Relaxed structures from a DFT study of SiH3CH2CHCH2 adsorbed on Si-terminated NiSi2(111)

They can include metastable forms and reference structures, such as a clean host or a free molecule. Learned potentials proposed many of the starting structures, and made any amorphous part.

A slab (C3H8Ni36Si73), relaxed in rev-vdW-DF2 with the first 54 atoms held:
120
Lattice="11.5344 0 0 -5.7672 9.9891 0 0 0 30" pbc="T T F"
Si 0 2.22 6
Si 3.845 2.22 6
Si 7.69 2.22 6
Si -1.922 5.55 6
Si 1.922 5.55 6
Si 5.767 5.55 6
Si -3.845 8.879 6
Si 0 8.879 6
Si 3.845 8.879 6
Ni 1.922 1.11 6.785
Ni 5.767 1.11 6.785
Ni 9.612 1.11 6.785
Ni 0 4.44 6.785
Ni 3.845 4.44 6.785
Ni 7.69 4.44 6.785
Ni -1.922 7.769 6.785
Ni 1.922 7.769 6.785
Ni 5.767 7.769 6.785
Si 0 0 7.57
Si 3.845 0 7.57
Si 7.69 0 7.57
Si -1.922 3.33 7.57
Si 1.922 3.33 7.57
Si 5.767 3.33 7.57
Si -3.845 6.659 7.57
Si 0 6.659 7.57
Si 3.845 6.659 7.57
Si 1.922 1.11 9.139
Si 5.767 1.11 9.139
Si 9.612 1.11 9.139
Si 0 4.44 9.139
Si 3.845 4.44 9.139
Si 7.69 4.44 9.139
Si -1.922 7.769 9.139
Si 1.922 7.769 9.139
Si 5.767 7.769 9.139
Ni 0 0 9.924
Ni 3.845 0 9.924
Ni 7.69 0 9.924
Ni -1.922 3.33 9.924
Ni 1.922 3.33 9.924
Ni 5.767 3.33 9.924
Ni -3.845 6.659 9.924
Ni 0 6.659 9.924
Ni 3.845 6.659 9.924
Si 0 2.22 10.709
Si 3.845 2.22 10.709
Si 7.69 2.22 10.709
Si -1.922 5.55 10.709
Si 1.922 5.55 10.709
Si 5.767 5.55 10.709
Si -3.845 8.879 10.709
Si 0 8.879 10.709
Si 3.845 8.879 10.709
Si -1.883 3.322 12.275
Si 1.958 3.333 12.27
Si 5.798 3.311 12.268
Si -3.815 6.643 12.282
Si 0.025 6.646 12.28
Si 3.862 6.625 12.269
Si -5.73 9.967 12.277
Si -1.893 9.973 12.282
Si 1.95 9.959 12.275
Ni 0.059 2.223 13.04
Ni 3.873 8.824 13.036
Ni 3.878 2.216 13.052
Ni 7.72 2.202 13.051
Ni -1.89 5.53 13.066
Ni 1.935 5.544 13.106
Ni 5.79 5.52 13.053
Ni -3.812 8.862 13.065
Ni 0.035 8.862 13.067
Si 9.664 1.078 13.704
Si 5.795 1.093 13.835
Si 7.721 4.423 13.84
Si 5.803 7.734 13.849
Si 1.968 1.098 13.852
Si 0.019 4.42 13.909
Si 3.864 4.429 13.867
Si -1.883 7.748 13.87
Si 1.95 7.764 13.913
Si 0.091 2.208 15.442
Si 3.907 2.212 15.435
Si 7.781 2.167 15.425
Si 5.811 5.496 15.436
Si 3.908 8.801 15.435
Si -1.882 5.526 15.478
Si 1.921 5.555 15.501
Si -3.794 8.853 15.453
Si 0.048 8.863 15.483
Ni 9.771 1.015 15.905
Ni 5.829 1.101 16.122
Ni 7.736 4.389 16.132
Ni 2.014 1.092 16.16
Ni -0.006 4.399 16.241
Ni 3.855 4.435 16.175
Ni -1.879 7.748 16.172
Ni 5.835 7.695 16.157
Ni 1.961 7.802 16.248
Si 1.943 3.3 16.899
Si 5.803 3.312 16.879
Si -3.79 6.598 16.89
Si 0.034 6.643 16.95
Si 3.886 6.659 16.901
Si -5.708 9.949 16.856
Si -1.843 9.979 16.89
Si 7.86 0.149 16.97
Si 9.571 3.123 16.964
C 8.241 1.013 18.715
C 9.196 2.26 18.671
H 7.241 1.361 19.029
H 10.198 1.956 19.026
H 8.826 3.025 19.378
H 3.969 9.568 19.394
H 2.304 9.063 19.704
C 2.976 9.941 19.711
Si 8.858 0.544 21.506
H 9.932 1.565 21.688
H 7.553 1.152 21.905
H 3.385 9.372 22.398

A slab (C3H8Ni36Si73), relaxed in rev-vdW-DF2 with the first 54 atoms held:
120
Lattice="11.5344 0 0 -5.7672 9.9891 0 0 0 30" pbc="T T F"
Si 0 2.22 6
Si 3.845 2.22 6
Si 7.69 2.22 6
Si -1.922 5.55 6
Si 1.922 5.55 6
Si 5.767 5.55 6
Si -3.845 8.879 6
Si 0 8.879 6
Si 3.845 8.879 6
Ni 1.922 1.11 6.785
Ni 5.767 1.11 6.785
Ni 9.612 1.11 6.785
Ni 0 4.44 6.785
Ni 3.845 4.44 6.785
Ni 7.69 4.44 6.785
Ni -1.922 7.769 6.785
Ni 1.922 7.769 6.785
Ni 5.767 7.769 6.785
Si 0 0 7.57
Si 3.845 0 7.57
Si 7.69 0 7.57
Si -1.922 3.33 7.57
Si 1.922 3.33 7.57
Si 5.767 3.33 7.57
Si -3.845 6.659 7.57
Si 0 6.659 7.57
Si 3.845 6.659 7.57
Si 1.922 1.11 9.139
Si 5.767 1.11 9.139
Si 9.612 1.11 9.139
Si 0 4.44 9.139
Si 3.845 4.44 9.139
Si 7.69 4.44 9.139
Si -1.922 7.769 9.139
Si 1.922 7.769 9.139
Si 5.767 7.769 9.139
Ni 0 0 9.924
Ni 3.845 0 9.924
Ni 7.69 0 9.924
Ni -1.922 3.33 9.924
Ni 1.922 3.33 9.924
Ni 5.767 3.33 9.924
Ni -3.845 6.659 9.924
Ni 0 6.659 9.924
Ni 3.845 6.659 9.924
Si 0 2.22 10.709
Si 3.845 2.22 10.709
Si 7.69 2.22 10.709
Si -1.922 5.55 10.709
Si 1.922 5.55 10.709
Si 5.767 5.55 10.709
Si -3.845 8.879 10.709
Si 0 8.879 10.709
Si 3.845 8.879 10.709
Si -1.896 3.299 12.274
Si 1.96 3.309 12.277
Si 5.796 3.314 12.282
Si -3.814 6.641 12.268
Si 0.038 6.651 12.275
Si 3.881 6.666 12.27
Si -5.748 9.957 12.269
Si -1.892 9.972 12.282
Si 1.947 9.975 12.279
Ni 0.029 2.167 13.037
Ni 1.982 5.555 13.039
Ni 3.877 2.202 13.066
Ni 7.723 2.201 13.065
Ni -1.892 5.53 13.051
Ni 5.8 5.546 13.051
Ni -3.821 8.849 13.054
Ni 0.032 8.858 13.067
Ni 3.86 8.878 13.106
Si 0.053 4.409 13.705
Si 7.717 4.421 13.834
Si -1.891 7.751 13.841
Si 1.958 1.075 13.85
Si 5.806 1.088 13.87
Si 9.64 1.109 13.917
Si 3.891 4.427 13.851
Si 1.945 7.753 13.906
Si 5.787 7.76 13.866
Si 0.064 2.146 15.438
Si -1.832 5.492 15.426
Si 2.015 5.54 15.439
Si 5.828 5.541 15.433
Si -3.8 8.827 15.436
Si 3.895 2.192 15.453
Si 7.733 2.201 15.481
Si 0.039 8.852 15.48
Si 3.846 8.89 15.501
Ni 0.159 4.347 15.907
Ni 7.748 4.426 16.119
Ni -1.878 7.714 16.133
Ni 1.989 1.036 16.159
Ni 5.808 1.085 16.173
Ni 3.936 4.421 16.158
Ni 1.922 7.734 16.236
Ni 5.778 7.767 16.174
Ni 9.651 1.151 16.254
Si 0.039 0.001 16.901
Si 1.983 3.291 16.857
Si 5.845 3.318 16.889
Si -3.812 6.64 16.874
Si 3.866 6.629 16.898
Si -1.87 9.924 16.892
Si 1.957 9.975 16.95
Si -1.75 3.492 16.989
Si -0.031 6.46 16.954
C -1.398 4.421 18.683
C -0.38 5.615 18.698
H 0.621 5.199 18.925
H -2.386 4.781 19.015
H -1.076 3.662 19.419
H -1.719 7.119 19.536
H -0.005 7.491 19.739
C -0.739 6.663 19.767
Si -0.763 6.005 21.541
H -1.926 5.1 21.779
H 0.494 5.237 21.797
H -0.845 7.144 22.503
